Relaxed structures: amorphous Al57Hf37Ta6 oxide

A learned potential made each cell by melting and quenching, and DFT then relaxed it at 0 K.

A cell of the glass, with its volume free (Al20Hf13O61Ta2), relaxed in r2SCAN+rVV10:
96
Lattice="10.4619 0 0 0 10.4619 0 0 0 10.4619" pbc="T T T"
O 2.894 3.245 0.133
Hf 4.959 3.165 0.123
O 3.673 10.093 0.069
Hf 9.05 6.195 0.183
O 0.961 9.947 0.224
O 9.347 4.169 0.309
O 7.113 6.486 0.551
O 2.055 6.13 0.861
O 5.398 8.808 1.167
O 5.126 1.684 1.29
O 5.028 4.801 1.436
Hf 9.959 0.307 1.519
Hf 5.508 6.924 1.712
O 2.412 1.239 2.049
Hf 4.377 10.416 1.975
O 9.682 5.844 2.071
O 9.391 2.049 2.179
Al 9.66 3.824 2.208
Al 0.989 5.896 2.201
O 0.986 4.09 2.336
O 9.035 8.998 2.624
Al 2.13 2.845 2.699
O 6.187 10.384 2.941
O 4.111 6.531 3.22
O 0.593 10.182 3.178
Al 4.754 4.787 3.332
O 3.264 9.218 3.264
Al 7.45 9.182 3.301
O 3.451 3.674 3.441
O 1.196 7.182 3.381
O 6.536 7.713 3.395
O 6.439 5.118 3.783
Al 0.015 8.612 3.778
O 4.101 1.01 3.934
O 9.34 3.893 4.1
Al 2.855 7.702 4.09
O 6.293 2.62 4.347
Hf 2.178 0.215 4.353
O 1.643 2.345 4.408
Ta 5.827 0.898 4.621
O 7.584 10.28 4.739
Hf 7.595 4.002 5.095
Al 2.984 3.698 5.19
Hf 5.869 6.836 5.167
O 1.577 8.728 5.163
O 4.429 4.936 5.321
O 9.552 8.796 5.396
O 3.874 7.542 5.561
Hf 0.004 2.852 5.658
O 0.214 0.609 5.793
O 8.583 2.029 5.783
O 7.673 5.951 5.812
O 1.502 4.441 5.869
Ta 8.803 0.097 6.182
O 2.712 0.587 6.23
O 6.427 8.423 6.196
O 5.131 0.456 6.364
Al 0.466 8.423 6.527
O 3.756 3.001 6.628
O 10.444 6.757 6.917
O 6.506 3.674 6.961
O 9.48 4.27 6.964
Al 4.835 4.398 7.013
Al 8.855 5.937 7.082
O 7.248 0.487 7.338
Al 1.12 5.432 7.268
O 5.339 6.22 7.333
Al 3.869 7.34 7.296
Al 1.372 0.607 7.355
Al 3.945 1.419 7.391
Al 5.883 9.577 7.385
O 0.433 2.147 7.593
O 2.559 6.318 7.891
O 1.076 9.362 7.917
O 9.177 9.668 7.955
O 4.326 8.823 8.085
Al 6.767 2.558 8.326
O 2.613 1.173 8.538
O 5.175 1.893 8.728
O 8.114 6.07 8.652
O 4.423 4.55 8.865
O 0.924 4.621 8.857
Al 7.916 0.012 9.042
O 8.241 1.87 9.049
O 6.412 9.493 9.15
Hf 9.92 3.049 9.165
Hf 6.176 5.783 9.227
Al 10.374 9.182 9.421
O 6.684 3.869 9.672
Hf 2.638 5.182 9.772
O 10.206 7.513 9.868
Al 4.835 8.879 9.86
O 4.698 6.99 10.076
Hf 2.22 1.069 10.441
O 0.334 1.859 10.408
O 8.908 10.014 10.422

A cell of the glass, with its volume free (Al20Hf13O61Ta2), relaxed in r2SCAN+rVV10:
96
Lattice="10.4322 0 0 0 10.4322 0 0 0 10.4322" pbc="T T T"
Al 2.47 0.965 0.134
O 3.401 6.813 0.056
O 9.658 1.082 0.176
Hf 8.864 3.124 0.267
O 5.682 8.546 0.413
O 10.275 4.512 0.505
Al 5.205 10.246 0.672
O 5.175 5.618 1.103
O 7.729 6.785 1.136
Al 1.359 3.2 1.199
O 2.485 4.572 1.175
Hf 8.103 0.35 1.292
Al 6.844 5.227 1.265
Al 4.632 7.311 1.388
O 2.044 1.523 1.742
O 3.481 8.688 1.668
O 7.796 2.392 1.889
O 5.154 0.335 2.307
O 0.303 2.931 2.662
Al 2.287 5.375 2.718
Al 7.502 7.67 2.667
O 7.564 9.399 2.704
O 9.505 0.507 2.814
O 1.167 6.8 2.918
Al 0.763 1.057 2.973
O 7.205 4.88 2.983
O 5.819 7.322 2.968
O 1.376 9.771 3.05
O 3.589 6.431 3.168
Ta 2.513 8.392 3.238
Al 7.014 2.973 3.444
O 5.27 3.623 3.583
O 2.426 3.947 3.848
O 8.55 7.052 3.898
Hf 5.28 5.736 4.143
Hf 5.345 0.067 4.161
O 6.955 1.324 4.183
O 9.928 5.053 4.302
O 3.898 9.061 4.4
Al 3.893 3.158 4.526
Al 8.167 5.265 4.491
Hf 8.523 10.297 4.454
Hf 0.044 7.063 4.644
Hf 0.625 3.392 4.721
O 0.71 1.383 4.77
O 4.034 1.472 4.995
O 7.908 3.482 4.97
O 9.994 9.067 5.134
O 1.898 7.838 5.185
O 6.804 9.472 5.292
O 6.728 5.729 5.554
O 4.17 4.452 5.727
O 1.38 5.47 5.952
O 4.506 6.926 6.034
O 9.025 0.826 6.174
O 9.387 6.55 6.401
Ta 3.301 8.376 6.397
O 2.149 10.148 6.392
Al 0.3 10.338 6.389
O 9.888 3.587 6.544
Al 3.467 0.86 6.596
O 1.92 3.063 6.591
Hf 7.993 2.521 6.837
Al 2.741 4.652 6.806
O 4.661 9.841 6.795
Al 10.38 5.239 6.944
Al 6.47 9.831 6.992
Hf 5.514 5.367 7.326
O 6.713 1.041 7.545
Al 8.928 7.767 7.552
O 6.417 3.596 7.657
O 10.148 8.988 7.687
O 3.903 1.926 7.829
O 7.391 8.604 7.858
O 0.476 0.81 8.035
O 2.761 8.026 8.117
Hf 0.658 2.74 8.204
O 3.654 5.092 8.246
O 0.624 4.979 8.514
O 9.031 2.789 8.675
O 6.044 6.438 8.832
O 8.901 6.689 8.989
Hf 5.394 2.093 9.058
Hf 10.314 9.814 9.52
Al 10.337 5.974 9.834
Hf 7.215 7.692 9.798
Al 2.325 8.028 9.848
O 1.619 2.478 9.955
O 4.091 0.644 10.084
O 4.617 3.481 10.106
O 0.659 7.543 10.09
O 1.787 9.8 10.152
Al 3.864 5.049 10.311
O 6.575 0.79 10.411
O 7.393 4.276 10.392
O 8.594 9.195 10.417

A cell of the glass, with its volume free (Al20Hf13O61Ta2), relaxed in r2SCAN+rVV10:
96
Lattice="10.3938 0 0 0 10.3938 0 0 0 10.3938" pbc="T T T"
O 6.437 5.039 0.015
O 1.174 0.702 0.28
O 8.862 4.279 0.335
O 8.329 1.519 0.625
O 3.057 8.755 0.572
Al 8.141 5.876 0.7
O 9.732 9.253 0.74
Al 9.839 0.622 0.845
Al 1.148 5.897 0.89
O 1.101 4.097 0.954
O 9.905 6.704 0.964
O 5.903 2.38 1.059
Al 4.068 2.422 1.172
Al 2.388 10.233 1.216
O 3.999 0.565 1.507
O 3.954 4.261 1.487
Hf 5.083 9.051 1.541
O 4.973 7.105 1.833
Hf 5.475 5.329 2.13
Al 9.887 8.153 2.104
O 7.499 5.711 2.34
O 1.983 5.901 2.394
O 6.762 9.757 2.396
Al 2.361 4.13 2.456
O 9.534 0.674 2.608
Hf 7.239 1.391 2.558
O 2.834 2.43 2.577
O 1.788 0.028 2.863
O 0.808 8.066 3.162
O 7.858 3.122 3.293
O 8.596 7.99 3.26
O 4.119 9.259 3.358
O 5.363 1.963 3.477
Hf 3.648 0.824 3.782
Al 8.293 6.338 3.773
Ta 0.444 0.738 4.037
O 9.8 5.402 4.021
O 5.187 4.791 4.119
Al 7.468 9.108 4.057
Hf 1.222 6.527 4.239
O 10.344 2.582 4.378
O 2.155 4.462 4.369
O 7.558 0.44 4.496
O 6.25 7.921 4.507
Al 5.513 3.153 4.744
O 3.139 6.908 4.796
Hf 8.679 3.804 4.943
O 2.084 1.465 4.982
Hf 4.382 8.53 5.247
O 7.65 5.682 5.294
O 10.255 9.972 5.293
O 4.961 0.276 5.37
O 6.918 2.772 5.748
Hf 1.481 3.193 5.815
Hf 3.95 5.359 5.788
O 2.72 9.427 5.813
O 4.101 3.204 5.884
O 8.044 8.556 5.956
O 0.53 7.005 6.203
Al 6.894 7.105 6.161
Hf 6.685 0.741 6.331
O 5.081 6.863 6.372
O 9.929 3.406 6.587
O 2.244 5.034 6.938
O 8.631 0.817 7.109
Hf 9.504 9.302 7.131
Al 2.294 9.526 7.442
O 5.807 9.404 7.503
O 2.096 2.38 7.597
Al 9.21 2.332 7.786
Ta 1.121 6.4 7.92
O 7.037 6.802 7.948
O 0.79 10.313 7.93
O 5.517 1.583 8.044
Hf 4.011 2.911 8.047
O 4.833 4.71 7.982
O 2.546 7.878 8.062
O 7.78 3.098 8.365
O 3.205 0.125 8.604
O 10.23 7.776 8.552
Al 4.954 0.036 8.698
O 8.215 9.245 8.743
O 0.16 5.048 8.785
Al 5.833 5.844 8.856
Al 6.601 8.368 8.947
Al 1.599 1.254 8.959
O 10.365 2.26 9.165
O 4.97 7.278 9.396
Al 3.281 7.596 9.681
Al 9.127 8.204 9.849
O 3.398 2.446 9.886
O 2.079 6.341 9.88
Al 0.02 3.81 10.011
O 5.737 9.657 10.057
Hf 7.324 3.087 10.205
O 7.645 7.415 10.376

A cell of the glass, with its volume free (Al20Hf13O61Ta2), relaxed in r2SCAN+rVV10:
96
Lattice="10.397 0 0 0 10.397 0 0 0 10.397" pbc="T T T"
Al 1.28 2.779 0.129
O 5.278 5.166 0.141
Hf 4.025 6.756 0.125
O 7.969 4.229 0.288
Al 5.3 0.96 0.465
O 2.301 4.176 0.508
O 7.015 0.683 0.595
O 1.964 6.805 0.564
O 9.522 9.783 1.058
Al 8.728 5.524 1.258
O 0.32 2.173 1.448
O 5.251 7.786 1.402
Hf 4.411 3.813 1.525
O 8.283 7.26 1.545
O 1.969 0.04 1.74
Al 0.119 0.49 2.098
O 6.186 2.789 2.101
O 10.176 4.748 2.062
O 3.696 5.671 2.059
O 4.975 0.466 2.19
O 3.038 2.461 2.427
Hf 1.568 5.86 2.372
O 7.063 5.422 2.472
Ta 6.535 7.327 2.629
Hf 6.991 0.903 2.731
O 8.926 1.324 2.764
Al 9.813 3.024 2.768
O 7.192 9.257 2.85
Hf 9.153 8.518 2.886
O 0.383 7.324 3.005
Hf 3.343 0.542 3.223
O 0.226 9.768 3.551
O 4.713 4.165 3.717
Hf 6.706 3.881 3.805
Al 2.226 3.053 3.897
O 2.193 4.748 3.934
O 2.775 7.187 3.853
O 8.679 3.636 3.973
O 0.544 2.627 4.121
Al 3.809 5.662 4.076
O 5.372 6.867 4.074
Al 1.415 8.406 4.107
O 8.03 7.355 4.252
O 2.808 9.484 4.44
O 6.504 1.771 4.534
O 2.989 1.826 4.921
O 5.298 9.859 5.001
Hf 4.217 8.105 5.385
Al 9.798 3.312 5.468
O 6.906 4.868 5.666
Al 7.283 6.673 5.745
O 0.771 7.862 5.681
O 10.329 4.903 5.785
O 3.823 5.983 5.909
Ta 6.37 0.497 6.164
Al 10.284 6.471 6.293
O 8.105 10.241 6.252
O 8.417 2.453 6.355
O 6.027 7.6 6.581
O 1.023 0.106 6.683
Hf 2.247 1.751 6.793
O 0.373 2.474 6.87
Al 7.055 3.569 6.911
O 8.671 6.948 6.858
O 3.319 8.757 7.018
O 5.948 2.15 7.174
Hf 9.563 0.852 7.289
Al 3.913 5.108 7.411
O 3.204 3.453 7.459
Hf 1.326 8.72 7.543
O 5.764 9.902 7.736
O 3.729 0.97 7.853
O 5.458 4.389 8.043
O 0.545 6.783 7.996
Al 4.589 2.588 8.318
O 7.908 4.082 8.318
Al 6.281 8.172 8.313
O 9.921 9.324 8.363
Al 4.049 9.616 8.492
O 3.079 5.883 8.761
Hf 8.965 7.471 8.836
O 7.105 6.623 8.984
O 4.748 8.01 9.131
O 8.907 1.439 9.181
O 7.645 8.993 9.274
O 2.242 9.115 9.266
Al 6.666 4.941 9.383
Al 8.891 3.257 9.483
O 0.185 3.747 9.497
O 1.737 1.426 9.592
Hf 1.218 5.542 9.559
O 4.799 2.507 10.127
O 9.759 6.235 10.213
O 4.143 10.304 10.185
Al 8.385 10.343 10.161
Al 2.388 0.035 10.395

A cell of the glass, with its volume free (Al21Hf13O65Ta3), relaxed in r2SCAN+rVV10:
102
Lattice="10.5638 0 0 0 10.5638 0 0 0 10.5638" pbc="T T T"
Al 1.923 1.949 0.071
Al 4.854 1.287 0.157
O 8.339 2.156 0.311
O 10.168 8.176 0.441
O 0.528 0.948 0.469
O 3.823 8.445 0.485
O 5.552 2.891 0.566
O 1.869 6.584 0.637
O 6.363 0.306 0.823
O 5.207 5.628 1.007
Hf 5.551 7.489 1.337
O 3.663 0.661 1.414
O 2.158 3.106 1.38
Al 7.805 1.062 1.604
O 9.837 5.987 1.592
O 7.57 4.344 1.668
O 9.05 10.289 1.701
Al 0.227 0.016 1.886
O 1.455 9.353 1.891
Hf 0.857 7.359 2.172
Al 3.253 9.336 2.193
Hf 5.58 4.092 2.276
O 7.274 7.822 2.372
Al 9.036 4.786 2.588
O 5.052 9.105 2.615
Al 8.548 8.947 2.681
O 10.367 3.548 2.901
O 2.885 7.654 2.922
Al 3.77 1.277 3.068
O 8.116 1.843 3.101
Ta 1.877 3.935 3.054
O 3.67 4.703 3.068
O 5.209 2.185 3.386
O 0.3 0.772 3.54
O 1.379 5.801 3.456
O 9.955 8.29 3.54
Al 9.652 2.121 3.765
O 5.563 6.552 3.756
O 7.528 9.897 3.808
O 3.062 10.388 3.761
O 2.672 2.34 3.975
O 6.518 4.203 4.033
Ta 6.077 8.487 4.11
O 9.024 5.331 4.35
Hf 3.494 6.395 4.355
Al 1.632 0.203 4.684
O 1.415 3.965 5.046
O 4.319 8.201 4.989
O 7.736 7.653 5.057
Hf 5.691 2.811 5.329
O 9.436 2.871 5.338
Al 10.288 4.421 5.284
Hf 7.107 5.656 5.332
Al 9.44 8.248 5.267
Al 7.579 10.492 5.496
O 4.368 4.46 5.644
O 6.008 9.688 5.695
O 1.17 9.442 5.806
Al 2.528 2.739 5.871
O 9.19 9.9 5.958
O 1.411 1.305 6.082
O 7.15 1.489 6.074
O 7.053 3.891 6.392
O 2.798 6.81 6.373
O 10.439 7.352 6.433
O 4.142 1.881 6.469
O 5.657 6.51 6.66
Al 0.1 0.195 6.848
Al 8.345 2.668 6.822
Al 1.51 8.001 6.775
Hf 4.763 8.516 6.935
O 10.427 4.815 6.996
O 8.075 6.057 7.155
O 9.575 1.485 7.412
O 2.645 3.745 7.357
Hf 4.204 5.225 7.562
O 3.58 9.886 7.627
Al 9.685 6.35 7.732
O 6.52 8.751 7.943
Al 3.999 0.97 8.033
Hf 1.158 4.404 8.502
O 0.308 10.26 8.536
O 8.319 3.101 8.623
Hf 6.812 6.733 8.578
O 1.589 7.995 8.577
O 4.486 7.19 8.667
O 5.798 4.796 8.77
O 9.004 7.695 8.817
O 5.513 0.783 9.018
O 2.801 5.444 9.12
O 10.502 5.788 9.283
Hf 9.656 1.557 9.422
Al 9.974 9.053 9.446
O 0.778 2.781 9.48
O 3.312 1.626 9.59
Hf 6.769 9.871 9.605
O 8.649 10.295 9.619
Ta 2.826 7.292 9.793
O 7.937 5.713 10.024
Hf 7.19 3.842 10.145
O 6.606 8.005 10.333
Al 9.454 6.578 10.491

A cell of the glass, with its volume free (Al20Hf14O63Ta2), relaxed in r2SCAN+rVV10:
99
Lattice="10.4056 0 0 0 10.4056 0 0 0 10.4056" pbc="T T T"
O 6.922 3.5 0.067
Al 0.918 3.606 0.133
O 7.009 10.297 0.142
O 9.661 2.976 0.218
O 6.398 7.505 0.226
O 1.632 1.686 0.331
Al 6.479 5.298 0.409
Hf 4.218 7.443 0.408
Hf 0.867 9.068 0.39
O 2.549 4.047 0.696
Hf 6.419 1.743 0.974
Hf 9.467 6.33 0.988
O 2.779 8.986 1.078
Al 9.95 1.455 1.217
O 8.696 8.298 1.219
Al 6.945 8.844 1.226
O 4.967 5.531 1.264
O 4.593 2.875 1.393
O 8.292 1.268 1.848
Al 3.476 4.9 1.93
O 7.615 5.527 1.869
O 2.897 6.567 1.897
O 5.112 8.686 1.958
O 0.244 10.29 2.004
O 0.357 7.64 2.159
O 10.148 5.084 2.458
Al 3.631 9.588 2.675
O 3.103 0.926 2.772
O 0.45 2.199 2.78
O 6.06 1.355 2.938
Al 1.889 7.429 3.026
O 7.33 9.153 2.996
Hf 9.353 9.031 3.104
Al 1.414 0.587 3.246
Hf 4.372 2.408 3.439
O 8.114 3.209 3.504
O 3.066 4.057 3.472
O 2.08 9.12 3.515
Al 7.766 1.431 3.65
Ta 7.039 5.063 3.65
Hf 10.019 3.732 3.799
Al 5.939 8.388 3.801
O 5.633 3.924 3.941
O 6.126 6.665 3.917
O 9.15 0.354 4.246
O 4.647 9.507 4.226
O 2.083 6.472 4.477
O 9.718 8.095 4.878
O 1.231 0.7 5.022
O 8.382 5.244 5
Al 2.633 4.762 5.074
O 4.288 1.576 5.311
O 0.689 4.666 5.287
O 7.057 1.386 5.431
O 6.674 8.772 5.487
Al 10.02 0.771 5.834
Hf 5.546 0.027 5.857
O 9.46 2.527 5.875
Hf 0.756 6.861 5.973
O 2.387 3.152 6.123
O 3.917 5.33 6.15
Hf 2.631 1.186 6.425
Hf 8.289 8.264 6.494
Al 7.79 2.434 6.675
O 6.85 3.921 6.826
Al 8.198 5.288 6.8
O 9.055 10.112 6.943
O 9.372 6.659 6.97
O 1.759 8.135 6.959
O 3.835 9.942 7.008
Hf 0.608 3.599 7.138
O 6.879 6.45 7.21
O 0.704 1.334 7.361
Hf 5.205 4.928 7.487
O 1.223 5.543 7.556
O 6.194 0.274 7.822
O 9.177 4.213 7.894
Al 2.846 8.59 8.254
O 8.066 2.033 8.435
O 3.119 1.295 8.516
O 7.813 8.477 8.49
Al 4.65 0.105 8.714
O 4.352 3.62 8.789
Hf 8.15 0.037 8.865
O 1.494 3.166 8.903
Al 6.954 6.999 8.977
Al 1.207 1.04 9.074
Al 1.122 6.348 9.11
O 1.701 9.714 9.083
O 5.439 5.963 9.206
O 4.395 8.844 9.201
Al 8.433 3.617 9.446
O 2.678 7.102 9.376
O 8.028 5.656 9.784
O 0.02 7.569 9.811
O 9.952 0.361 9.957
Ta 3.482 2.603 10.065
O 4.839 1.131 10.182
O 0.406 5.257 10.279
